Relaxed structures from a DFT study of B on Si's site next to interstitial O in Si (Fd-3m)

They can include metastable forms and reference structures, such as a clean host or a free molecule. Learned potentials proposed many of the starting structures, and made any amorphous part.

A periodic cell (BOSi255, charge -1), relaxed in HSE06:
257
Lattice="-10.8781 10.8781 10.8781 10.8781 -10.8781 10.8781 10.8781 10.8781 -10.8781" pbc="T T T"
Si 9.568 9.51 -9.455
Si 8.168 10.886 -8.155
Si 11.037 8.354 -7.983
Si 9.583 6.863 -6.818
Si 6.811 9.516 -6.798
Si 9.54 12.2 -6.764
Si 6.807 14.942 -6.803
B 12.133 9.569 -6.694
Si 10.953 10.746 -5.515
Si 5.441 5.439 -5.435
Si 10.878 5.462 -5.44
Si 8.173 8.156 -5.437
Si 8.167 13.576 -5.436
Si 4.081 4.076 -4.074
Si 9.522 4.09 -4.084
Si 14.954 4.098 -4.089
Si 6.803 6.8 -4.082
Si 12.256 6.863 -4.144
Si 4.079 9.516 -4.078
Si 9.526 9.531 -4.088
Si 6.797 12.228 -4.079
Si 13.586 5.477 -2.758
Si 5.427 2.713 -2.705
Si 10.874 2.726 -2.721
Si 16.312 2.731 -2.728
Si 2.715 5.421 -2.702
Si 8.155 5.437 -2.717
Si 5.439 8.154 -2.719
Si 10.875 8.156 -2.735
Si 8.161 10.871 -2.723
Si 5.437 13.583 -2.727
Si 9.514 1.363 -1.358
Si 14.959 1.366 -1.364
Si 6.794 4.077 -1.356
Si 12.239 4.102 -1.382
Si 4.078 6.793 -1.357
Si 9.52 6.8 -1.365
Si 14.951 6.802 -1.372
Si 6.799 9.517 -1.361
Si 12.236 9.516 -1.373
Si 4.074 12.238 -1.358
Si 9.517 12.228 -1.359
Si 6.809 14.934 -1.371
Si 4.105 17.593 -1.44
Si 4.072 1.342 -1.341
Si 1.366 4.046 -1.331
Si 1.354 14.98 -1.338
Si 2.752 18.925 -0.104
Si 0.008 0.001 0.038
Si 10.877 0.003 -0.002
Si 16.319 0.004 -0.002
Si 8.143 2.713 0.01
Si 13.594 2.733 -0.014
Si 5.43 5.429 0.008
Si 10.873 5.439 -0.003
Si 16.311 5.443 -0.009
Si 2.718 8.156 -0.001
Si 8.157 8.154 -0.001
Si 13.594 8.16 -0.007
Si 5.439 10.877 -0.001
Si 10.881 10.869 -0.003
Si 2.717 13.603 0.002
Si 8.165 13.583 0.001
Si 5.455 16.285 -0.017
Si 0.018 16.37 0.044
Si 2.701 2.669 0.064
Si 14.961 -1.358 1.361
Si 6.779 1.342 1.366
Si 12.238 1.367 1.353
Si 17.68 1.358 1.36
Si 4.068 4.068 1.37
Si 9.512 4.076 1.357
Si 14.956 4.081 1.355
Si 1.358 6.795 1.359
Si 6.795 6.793 1.36
Si 12.235 6.799 1.356
Si 4.08 9.517 1.358
Si 9.516 9.516 1.359
Si 1.356 12.242 1.361
Si 6.795 12.238 1.364
Si -1.351 14.976 1.362
Si 4.076 14.962 1.362
Si 1.367 17.762 1.42
Si 1.282 1.379 1.468
O 3.302 -0.849 2.137
Si 16.323 -2.718 2.722
Si 8.155 -0.007 2.718
Si 13.595 -0.003 2.712
Si 5.374 2.669 2.737
Si 10.873 2.719 2.717
Si 16.316 2.717 2.712
Si -0.073 2.768 2.749
Si 2.71 5.435 2.727
Si 8.14 5.421 2.722
Si 13.594 5.439 2.716
Si -0.002 8.16 2.712
Si 5.438 8.156 2.72
Si 10.871 8.153 2.72
Si -2.719 10.883 2.717
Si 2.723 10.882 2.715
Si 8.157 10.877 2.721
Si 0.003 13.61 2.722
Si 5.436 13.603 2.721
Si 2.724 16.341 2.714
Si -2.682 16.356 2.73
Si 2.337 0.017 3.1
Si 9.515 -4.08 4.082
Si 14.96 -4.079 4.081
Si 4.018 -3.995 4.071
Si 6.778 -1.361 4.06
Si 12.237 -1.361 4.082
Si 14.96 1.347 4.068
Si 9.514 1.357 4.077
Si 6.768 4.046 4.072
Si 1.342 4.089 4.095
Si 12.235 4.078 4.077
Si -1.363 6.803 4.073
Si 4.079 6.795 4.08
Si 9.506 6.788 4.078
Si 14.957 6.795 4.077
Si 1.368 9.518 4.07
Si 6.798 9.517 4.082
Si 12.234 9.517 4.079
Si -1.359 12.245 4.077
Si 4.077 12.242 4.082
Si 9.511 12.243 4.083
Si -4.058 14.98 4.077
Si 1.362 14.978 4.076
Si 3.97 1.38 4.156
Si 2.543 -2.524 5.28
Si 5.394 -5.387 5.42
Si 10.876 -5.44 5.443
Si 8.143 -2.711 5.432
Si 13.596 -2.725 5.444
Si 5.4 0.001 5.429
Si 10.874 0.002 5.442
Si 16.319 -0.009 5.435
Si 8.15 2.715 5.439
Si 13.594 2.699 5.419
Si 5.437 5.433 5.441
Si 10.873 5.438 5.44
Si 16.321 5.424 5.427
Si -0.008 5.451 5.446
Si -2.716 8.162 5.429
Si 2.726 8.16 5.44
Si 8.159 8.157 5.443
Si 13.595 8.155 5.438
Si -5.439 10.881 5.439
Si 0.013 10.884 5.424
Si 5.44 10.881 5.441
Si 10.874 10.88 5.442
Si -2.72 13.604 5.442
Si 2.716 13.61 5.435
Si 2.688 2.768 5.511
Si 4.015 -1.368 6.748
Si 9.516 -6.799 6.804
Si 6.783 -4.071 6.792
Si 12.238 -4.09 6.81
Si 9.512 -1.362 6.796
Si 1.323 1.322 6.776
Si 6.785 1.348 6.785
Si 12.233 1.365 6.805
Si 14.96 4.046 6.768
Si -1.36 4.071 6.798
Si 4.076 4.109 6.833
Si 9.512 4.079 6.8
Si -4.068 6.787 6.779
Si 1.365 6.803 6.801
Si 6.8 6.796 6.801
Si 12.234 6.798 6.801
Si -6.797 9.515 6.796
Si -1.339 9.518 6.776
Si 4.086 9.519 6.805
Si 9.52 9.516 6.804
Si -4.082 12.241 6.802
Si 1.361 12.245 6.796
Si 6.799 12.24 6.803
Si 5.401 -2.708 8.125
Si 2.715 0.008 8.148
Si -0.004 2.698 8.149
Si 13.595 5.39 8.113
Si -5.427 8.14 8.132
Si -2.69 10.877 8.127
Si 10.877 -8.163 8.166
Si 8.149 -5.433 8.152
Si 10.873 -2.721 8.157
Si 8.151 0.002 8.154
Si 13.595 -0.001 8.159
Si 5.44 2.718 8.157
Si 10.876 2.732 8.172
Si -2.716 5.431 8.153
Si 8.164 5.445 8.167
Si 2.72 5.459 8.182
Si 0.009 8.162 8.153
Si 5.451 8.161 8.171
Si 10.884 8.167 8.173
Si -8.158 10.872 8.161
Si 2.721 10.883 8.157
Si 8.162 10.88 8.165
Si 9.531 -9.53 9.53
Si 6.798 -6.799 9.515
Si 9.515 -4.082 9.516
Si 6.778 -1.361 9.497
Si 12.234 -1.361 9.518
Si 4.078 1.358 9.514
Si 9.513 1.362 9.517
Si 1.363 4.064 9.509
Si 6.801 4.079 9.518
Si -1.341 6.786 9.506
Si 4.084 6.811 9.534
Si 9.524 6.807 9.533
Si -9.5 9.517 9.538
Si -4.025 9.491 9.463
Si 1.362 9.523 9.519
Si 6.819 9.517 9.538
Si -5.369 10.848 10.807
Si 8.158 -8.16 10.876
Si 10.874 -5.445 10.879
Si 8.145 -2.717 10.865
Si 5.439 0.004 10.875
Si 10.875 0.003 10.876
Si 2.726 2.717 10.878
Si 8.166 2.731 10.882
Si 0.011 5.424 10.873
Si 5.447 5.443 10.883
Si -2.694 8.14 10.864
Si 2.72 8.166 10.885
Si 8.192 8.17 10.916
Si -6.581 9.263 12.019
Si 9.483 -6.769 12.24
Si 6.782 -4.067 12.232
Si 4.076 -1.358 12.233
Si 9.511 -1.359 12.23
Si 1.37 1.347 12.234
Si 6.802 1.366 12.235
Si -1.331 4.046 12.234
Si 4.083 4.081 12.238
Si -4 6.715 12.21
Si 1.361 6.795 12.237
Si 6.81 6.802 12.243
Si -1.358 9.515 12.235
Si 8.134 -5.419 13.596
Si 5.43 -2.712 13.596
Si 2.725 -0.003 13.599
Si 0.018 2.699 13.6
Si 5.452 2.733 13.6
Si -2.675 5.39 13.599
Si 2.722 5.439 13.6
Si -5.336 8.046 13.564
Si 0 8.155 13.599
Si 6.797 -1.355 14.954
Si 4.085 1.367 14.956
Si -4.102 4.102 14.962
Si 1.361 4.078 14.959
Si -2.734 2.732 16.318
Si 2.721 2.719 16.321
Si 1.36 1.358 17.68

A periodic cell (BOSi255, charge -1), relaxed in DD-r2SCAN (8.5% exact exchange):
257
Lattice="-10.8755 10.8755 10.8755 10.8755 -10.8755 10.8755 10.8755 10.8755 -10.8755" pbc="T T T"
Si 9.564 9.509 -9.452
Si 8.165 10.884 -8.151
Si 11.033 8.353 -7.981
Si 9.579 6.862 -6.815
Si 6.808 9.514 -6.795
Si 9.536 12.199 -6.761
Si 6.804 14.94 -6.8
B 12.126 9.571 -6.688
Si 10.946 10.747 -5.508
Si 5.439 5.438 -5.432
Si 10.876 5.461 -5.438
Si 8.17 8.155 -5.434
Si 5.439 10.867 -5.441
Si 8.164 13.574 -5.433
Si 4.079 4.076 -4.072
Si 9.52 4.089 -4.082
Si 14.95 4.098 -4.087
Si 6.801 6.799 -4.08
Si 12.252 6.862 -4.142
Si 4.077 9.514 -4.076
Si 9.521 9.529 -4.084
Si 6.794 12.225 -4.077
Si 13.582 5.476 -2.755
Si 5.426 2.712 -2.703
Si 10.871 2.726 -2.719
Si 16.307 2.731 -2.726
Si 2.714 5.42 -2.7
Si 8.153 5.436 -2.715
Si 5.437 8.152 -2.717
Si 10.872 8.155 -2.733
Si 2.716 10.875 -2.717
Si 8.158 10.869 -2.72
Si 5.435 13.58 -2.725
Si 9.511 1.363 -1.357
Si 14.955 1.366 -1.362
Si 6.792 4.076 -1.354
Si 12.235 4.101 -1.38
Si 4.077 6.792 -1.355
Si 9.518 6.799 -1.363
Si 14.947 6.801 -1.37
Si 6.796 9.515 -1.358
Si 12.233 9.514 -1.371
Si 4.072 12.235 -1.356
Si 9.514 12.225 -1.357
Si 6.807 14.93 -1.37
Si 4.105 17.589 -1.44
Si 4.07 1.343 -1.339
Si 1.365 4.046 -1.329
Si 1.353 14.976 -1.337
Si 2.753 18.92 -0.105
Si 0.009 0.001 0.039
Si 10.874 0.003 0
Si 16.315 0.004 0
Si 8.14 2.713 0.012
Si 13.59 2.732 -0.013
Si 5.428 5.429 0.009
Si 10.87 5.438 -0.002
Si 16.307 5.442 -0.007
Si 2.716 8.155 0.001
Si 8.154 8.152 0
Si 13.59 8.159 -0.005
Si 5.436 10.875 0.001
Si 10.878 10.867 -0.002
Si 2.716 13.6 0.003
Si 8.163 13.58 0.002
Si 5.453 16.281 -0.016
Si 0.018 16.367 0.045
Si 2.7 2.67 0.065
Si 14.957 -1.357 1.362
Si 6.777 1.343 1.367
Si 12.234 1.367 1.354
Si 17.675 1.358 1.361
Si 4.067 4.068 1.371
Si 9.509 4.076 1.358
Si 14.952 4.081 1.356
Si 1.357 6.794 1.36
Si 6.793 6.792 1.361
Si 12.231 6.798 1.357
Si 4.078 9.515 1.359
Si 9.513 9.514 1.36
Si 1.355 12.24 1.362
Si 6.793 12.235 1.365
Si -1.351 14.973 1.363
Si 4.075 14.959 1.362
Si 1.368 17.759 1.42
Si 1.284 1.378 1.467
O 3.287 -0.874 2.148
Si 10.875 -2.722 2.721
Si 16.318 -2.717 2.723
Si 8.153 -0.006 2.718
Si 13.591 -0.002 2.713
Si 5.373 2.67 2.738
Si 10.87 2.719 2.718
Si 16.311 2.717 2.713
Si -0.072 2.766 2.749
Si 2.709 5.434 2.728
Si 8.137 5.42 2.723
Si 13.59 5.438 2.716
Si -0.002 8.159 2.713
Si 5.436 8.155 2.721
Si 10.868 8.151 2.721
Si -2.718 10.881 2.718
Si 2.722 10.879 2.716
Si 8.155 10.875 2.722
Si 0.002 13.608 2.722
Si 5.434 13.6 2.722
Si 2.723 16.338 2.714
Si -2.683 16.352 2.731
Si 2.336 0.015 3.101
Si 9.513 -4.079 4.082
Si 14.956 -4.077 4.082
Si 4.018 -3.992 4.07
Si 6.776 -1.361 4.059
Si 12.233 -1.36 4.082
Si 14.955 1.347 4.068
Si 9.511 1.358 4.078
Si 6.767 4.046 4.073
Si 1.342 4.089 4.095
Si 12.231 4.077 4.077
Si -1.363 6.802 4.073
Si 4.078 6.794 4.081
Si 9.504 6.787 4.078
Si 14.953 6.794 4.077
Si 1.366 9.516 4.071
Si 6.796 9.515 4.082
Si 12.23 9.516 4.08
Si -1.359 12.243 4.078
Si 4.075 12.24 4.082
Si 9.508 12.24 4.083
Si -4.058 14.977 4.078
Si 1.361 14.975 4.076
Si 3.97 1.378 4.153
Si 2.543 -2.523 5.281
Si 5.392 -5.384 5.419
Si 10.873 -5.438 5.443
Si 8.141 -2.71 5.432
Si 13.592 -2.724 5.445
Si 5.398 0.001 5.429
Si 10.871 0.002 5.442
Si 8.148 2.714 5.439
Si 13.59 2.699 5.419
Si -0.009 5.449 5.446
Si 5.435 5.432 5.442
Si 10.87 5.437 5.44
Si 16.316 5.424 5.428
Si -2.715 8.161 5.429
Si 2.725 8.159 5.44
Si 8.156 8.156 5.443
Si 13.592 8.153 5.438
Si -5.438 10.879 5.439
Si 0.012 10.881 5.425
Si 5.438 10.879 5.441
Si 10.87 10.878 5.442
Si -2.719 13.601 5.442
Si 2.715 13.608 5.435
Si 2.688 2.765 5.509
Si 4.014 -1.366 6.749
Si 9.513 -6.797 6.804
Si 6.781 -4.07 6.792
Si 12.235 -4.088 6.809
Si 9.509 -1.361 6.796
Si 1.323 1.324 6.777
Si 6.783 1.347 6.784
Si 12.23 1.365 6.805
Si 14.955 4.045 6.768
Si -1.361 4.071 6.798
Si 4.074 4.107 6.831
Si 9.509 4.078 6.8
Si -4.068 6.786 6.779
Si 1.364 6.802 6.8
Si 6.798 6.795 6.801
Si 12.231 6.797 6.8
Si -6.796 9.513 6.795
Si -1.34 9.516 6.778
Si 4.085 9.518 6.805
Si 9.517 9.515 6.804
Si -4.081 12.238 6.802
Si 1.36 12.243 6.796
Si 6.797 12.237 6.803
Si 5.399 -2.706 8.124
Si 2.713 0.008 8.148
Si -0.005 2.699 8.149
Si 13.591 5.389 8.112
Si -5.426 8.139 8.131
Si -2.692 10.875 8.129
Si 10.874 -8.161 8.165
Si 8.146 -5.432 8.151
Si 10.87 -2.72 8.157
Si 8.148 0.003 8.153
Si 5.438 2.718 8.157
Si 10.872 2.732 8.171
Si -2.715 5.431 8.153
Si 8.162 5.444 8.167
Si 2.719 5.457 8.18
Si 0.009 8.161 8.153
Si 5.449 8.16 8.17
Si 10.881 8.165 8.172
Si -8.156 10.87 8.16
Si 2.72 10.881 8.156
Si 8.16 10.878 8.165
Si 9.529 -9.528 9.53
Si 6.796 -6.797 9.514
Si 9.512 -4.081 9.515
Si 6.776 -1.36 9.496
Si 12.231 -1.36 9.517
Si 4.076 1.358 9.513
Si 9.51 1.362 9.516
Si 1.362 4.064 9.509
Si 6.799 4.079 9.517
Si -1.341 6.786 9.505
Si 4.082 6.809 9.532
Si 9.521 6.806 9.532
Si -9.497 9.515 9.537
Si -4.028 9.49 9.466
Si 1.361 9.521 9.518
Si 6.817 9.515 9.537
Si -5.373 10.848 10.81
Si 8.156 -8.157 10.875
Si 10.871 -5.443 10.878
Si 8.143 -2.716 10.864
Si 5.438 0.004 10.873
Si 10.872 0.004 10.875
Si 2.724 2.717 10.877
Si 8.164 2.731 10.881
Si 0.01 5.424 10.872
Si 5.445 5.442 10.882
Si -2.694 8.139 10.863
Si 2.719 8.164 10.884
Si 8.189 8.169 10.914
Si -6.583 9.26 12.02
Si 9.481 -6.769 12.239
Si 6.78 -4.066 12.231
Si 4.075 -1.357 12.231
Si 9.508 -1.358 12.228
Si 1.369 1.347 12.233
Si 6.8 1.366 12.234
Si -1.331 4.045 12.233
Si 4.082 4.081 12.237
Si -3.999 6.714 12.208
Si 1.36 6.794 12.236
Si 6.808 6.801 12.241
Si -1.358 9.513 12.234
Si 8.132 -5.418 13.594
Si 5.429 -2.711 13.594
Si 2.724 -0.002 13.597
Si 0.018 2.699 13.598
Si 5.45 2.732 13.598
Si -2.675 5.389 13.597
Si 2.721 5.438 13.598
Si -5.334 8.045 13.56
Si 6.795 -1.354 14.952
Si 4.084 1.367 14.954
Si -4.101 4.101 14.96
Si 1.36 4.078 14.957
Si -2.733 2.732 16.316
Si 2.719 2.719 16.318
Si 1.36 1.358 17.677

A periodic cell (BOSi255, charge -1), relaxed in r2SCAN:
257
Lattice="-10.8885 10.8885 10.8885 10.8885 -10.8885 10.8885 10.8885 10.8885 -10.8885" pbc="T T T"
Si 9.576 9.521 -9.464
Si 8.175 10.897 -8.161
Si 11.045 8.363 -7.99
Si 9.591 6.87 -6.823
Si 6.816 9.525 -6.803
Si 9.547 12.214 -6.769
Si 6.812 14.958 -6.808
B 12.138 9.582 -6.694
Si 10.958 10.76 -5.514
Si 5.446 5.444 -5.439
Si 10.889 5.467 -5.445
Si 8.18 8.165 -5.441
Si 5.446 10.88 -5.448
Si 8.173 13.591 -5.44
Si 4.084 4.081 -4.077
Si 9.531 4.094 -4.087
Si 14.968 4.103 -4.092
Si 6.809 6.807 -4.085
Si 12.267 6.87 -4.147
Si 4.082 9.525 -4.081
Si 9.532 9.54 -4.088
Si 6.803 12.24 -4.081
Si 13.598 5.483 -2.759
Si 5.432 2.716 -2.706
Si 10.884 2.729 -2.722
Si 16.327 2.734 -2.73
Si 2.718 5.427 -2.703
Si 8.163 5.443 -2.719
Si 5.443 8.162 -2.72
Si 10.885 8.164 -2.736
Si 2.719 10.888 -2.721
Si 8.167 10.882 -2.723
Si 5.442 13.596 -2.729
Si 9.522 1.365 -1.358
Si 14.973 1.368 -1.364
Si 6.8 4.081 -1.356
Si 12.25 4.106 -1.382
Si 4.081 6.8 -1.357
Si 9.529 6.807 -1.365
Si 14.965 6.809 -1.372
Si 6.803 9.527 -1.36
Si 12.247 9.525 -1.372
Si 4.077 12.25 -1.357
Si 9.525 12.24 -1.359
Si 6.816 14.948 -1.372
Si 4.11 17.61 -1.441
Si 4.075 1.345 -1.341
Si 1.366 4.051 -1.331
Si 1.355 14.995 -1.339
Si 2.756 18.943 -0.105
Si 0.009 0 0.039
Si 10.887 0.003 0
Si 16.334 0.004 0
Si 8.15 2.716 0.012
Si 13.606 2.736 -0.013
Si 5.435 5.435 0.009
Si 10.883 5.444 -0.002
Si 2.72 8.164 0.001
Si 8.164 8.162 0
Si 13.606 8.168 -0.006
Si 5.442 10.888 0.001
Si 10.891 10.88 -0.002
Si 2.719 13.616 0.003
Si 8.172 13.596 0.002
Si 5.46 16.3 -0.016
Si 0.018 16.387 0.046
Si 2.703 2.673 0.064
Si 14.975 -1.359 1.364
Si 6.785 1.345 1.369
Si 12.249 1.369 1.355
Si 17.697 1.36 1.363
Si 4.071 4.073 1.372
Si 9.521 4.081 1.36
Si 14.969 4.086 1.357
Si 1.358 6.802 1.361
Si 6.801 6.8 1.362
Si 12.246 6.806 1.358
Si 4.083 9.527 1.361
Si 9.525 9.525 1.362
Si 6.801 12.25 1.367
Si 1.357 12.255 1.364
Si -1.353 14.991 1.365
Si 4.08 14.977 1.364
Si 1.369 17.781 1.422
Si 1.287 1.378 1.468
O 3.292 -0.886 2.161
Si 10.888 -2.725 2.725
Si 16.338 -2.72 2.726
Si 8.163 -0.006 2.721
Si 13.608 -0.002 2.716
Si 5.379 2.673 2.741
Si 10.883 2.722 2.721
Si 16.331 2.72 2.716
Si 2.713 5.441 2.731
Si 8.147 5.427 2.726
Si 13.607 5.445 2.719
Si -0.002 8.169 2.716
Si 5.443 8.164 2.724
Si 10.881 8.161 2.724
Si -2.722 10.894 2.721
Si 2.725 10.892 2.719
Si 8.164 10.888 2.725
Si 0.002 13.624 2.726
Si 5.441 13.616 2.725
Si -2.686 16.371 2.734
Si 2.727 16.358 2.717
Si -0.07 2.768 2.752
Si 2.338 0.015 3.106
Si 9.524 -4.084 4.087
Si 14.974 -4.082 4.086
Si 4.023 -3.996 4.074
Si 6.785 -1.363 4.064
Si 12.248 -1.361 4.087
Si 14.973 1.349 4.073
Si 9.523 1.359 4.083
Si 1.344 4.093 4.1
Si 6.775 4.051 4.078
Si 12.246 4.082 4.082
Si -1.364 6.81 4.078
Si 4.083 6.802 4.086
Si 9.515 6.795 4.083
Si 14.971 6.802 4.082
Si 1.367 9.528 4.076
Si 6.804 9.527 4.087
Si 12.245 9.527 4.084
Si -1.36 12.257 4.083
Si 4.08 12.255 4.087
Si 9.52 12.255 4.088
Si -4.063 14.994 4.083
Si 1.363 14.993 4.081
Si 3.975 1.38 4.158
Si 2.545 -2.525 5.287
Si 5.398 -5.39 5.425
Si 10.886 -5.445 5.449
Si 8.15 -2.714 5.438
Si 5.404 0 5.434
Si 10.884 0.002 5.449
Si 8.157 2.718 5.445
Si 13.607 2.702 5.426
Si 5.442 5.439 5.448
Si 10.883 5.444 5.446
Si 16.335 5.431 5.434
Si -2.718 8.17 5.435
Si 2.728 8.169 5.446
Si 8.166 8.166 5.449
Si 13.608 8.163 5.445
Si -5.444 10.892 5.446
Si 0.012 10.894 5.432
Si 5.444 10.892 5.447
Si 10.883 10.891 5.448
Si -2.722 13.618 5.448
Si 2.718 13.624 5.441
Si 13.608 -2.727 5.451
Si 2.691 2.769 5.515
Si -0.009 5.456 5.452
Si 9.524 -6.805 6.812
Si 6.789 -4.075 6.8
Si 12.25 -4.093 6.817
Si 4.019 -1.368 6.756
Si 9.52 -1.363 6.804
Si 1.324 1.325 6.785
Si 6.791 1.349 6.792
Si 12.245 1.366 6.813
Si -1.362 4.076 6.806
Si 4.078 4.112 6.839
Si 9.521 4.083 6.808
Si 14.973 4.05 6.776
Si -4.073 6.794 6.787
Si 1.366 6.81 6.808
Si 6.806 6.803 6.809
Si 12.245 6.805 6.808
Si -6.804 9.525 6.803
Si -1.342 9.528 6.786
Si 4.09 9.529 6.813
Si 9.529 9.526 6.812
Si -4.086 12.253 6.81
Si 1.361 12.257 6.804
Si 6.805 12.252 6.811
Si 5.406 -2.71 8.134
Si 13.607 5.395 8.122
Si -5.432 8.149 8.141
Si -2.695 10.887 8.139
Si 10.887 -8.171 8.175
Si 8.156 -5.438 8.161
Si 10.883 -2.723 8.166
Si 2.717 0.008 8.157
Si 8.158 0.003 8.163
Si -0.005 2.702 8.159
Si 5.445 2.721 8.166
Si 10.885 2.735 8.181
Si -2.719 5.437 8.163
Si 2.723 5.464 8.19
Si 8.171 5.451 8.176
Si 0.009 8.17 8.162
Si 5.455 8.17 8.18
Si 10.894 8.175 8.182
Si -8.166 10.883 8.169
Si 2.723 10.894 8.165
Si 8.17 10.891 8.175
Si 9.54 -9.54 9.541
Si 6.804 -6.805 9.526
Si 9.523 -4.085 9.526
Si 6.784 -1.362 9.508
Si 12.245 -1.362 9.529
Si 4.081 1.36 9.524
Si 9.521 1.364 9.527
Si 1.363 4.069 9.52
Si 6.807 4.084 9.528
Si -1.343 6.794 9.516
Si 4.087 6.818 9.544
Si 9.532 6.814 9.544
Si -9.509 9.526 9.548
Si -4.034 9.502 9.478
Si 1.363 9.533 9.529
Si 6.825 9.527 9.548
Si -5.38 10.862 10.824
Si 8.166 -8.167 10.887
Si 5.438 -5.44 10.881
Si 10.884 -5.45 10.891
Si 8.153 -2.719 10.877
Si 5.444 0.004 10.886
Si 10.885 0.004 10.888
Si 2.728 2.72 10.89
Si 8.173 2.734 10.894
Si 0.01 5.431 10.885
Si 5.451 5.449 10.895
Si -2.697 8.149 10.876
Si 2.722 8.174 10.897
Si 8.198 8.179 10.927
Si -6.589 9.27 12.034
Si 6.789 -4.071 12.245
Si 4.081 -1.359 12.246
Si 9.519 -1.359 12.243
Si 1.371 1.349 12.248
Si 6.808 1.368 12.248
Si -1.332 4.05 12.248
Si -4.002 6.72 12.222
Si -1.359 9.525 12.248
Si 9.494 -6.778 12.254
Si 4.086 4.086 12.251
Si 1.362 6.802 12.25
Si 6.816 6.809 12.255
Si 8.143 -5.425 13.61
Si 5.436 -2.715 13.61
Si 2.728 -0.003 13.613
Si 0.018 2.702 13.614
Si 5.457 2.735 13.614
Si -2.677 5.395 13.614
Si 2.724 5.445 13.614
Si -5.338 8.053 13.576
Si 6.804 -1.356 14.969
Si 4.089 1.369 14.972
Si -4.106 4.106 14.977
Si 1.362 4.082 14.975
Si -2.737 2.735 16.335
Si 2.723 2.722 16.337
Si 1.361 1.359 17.698
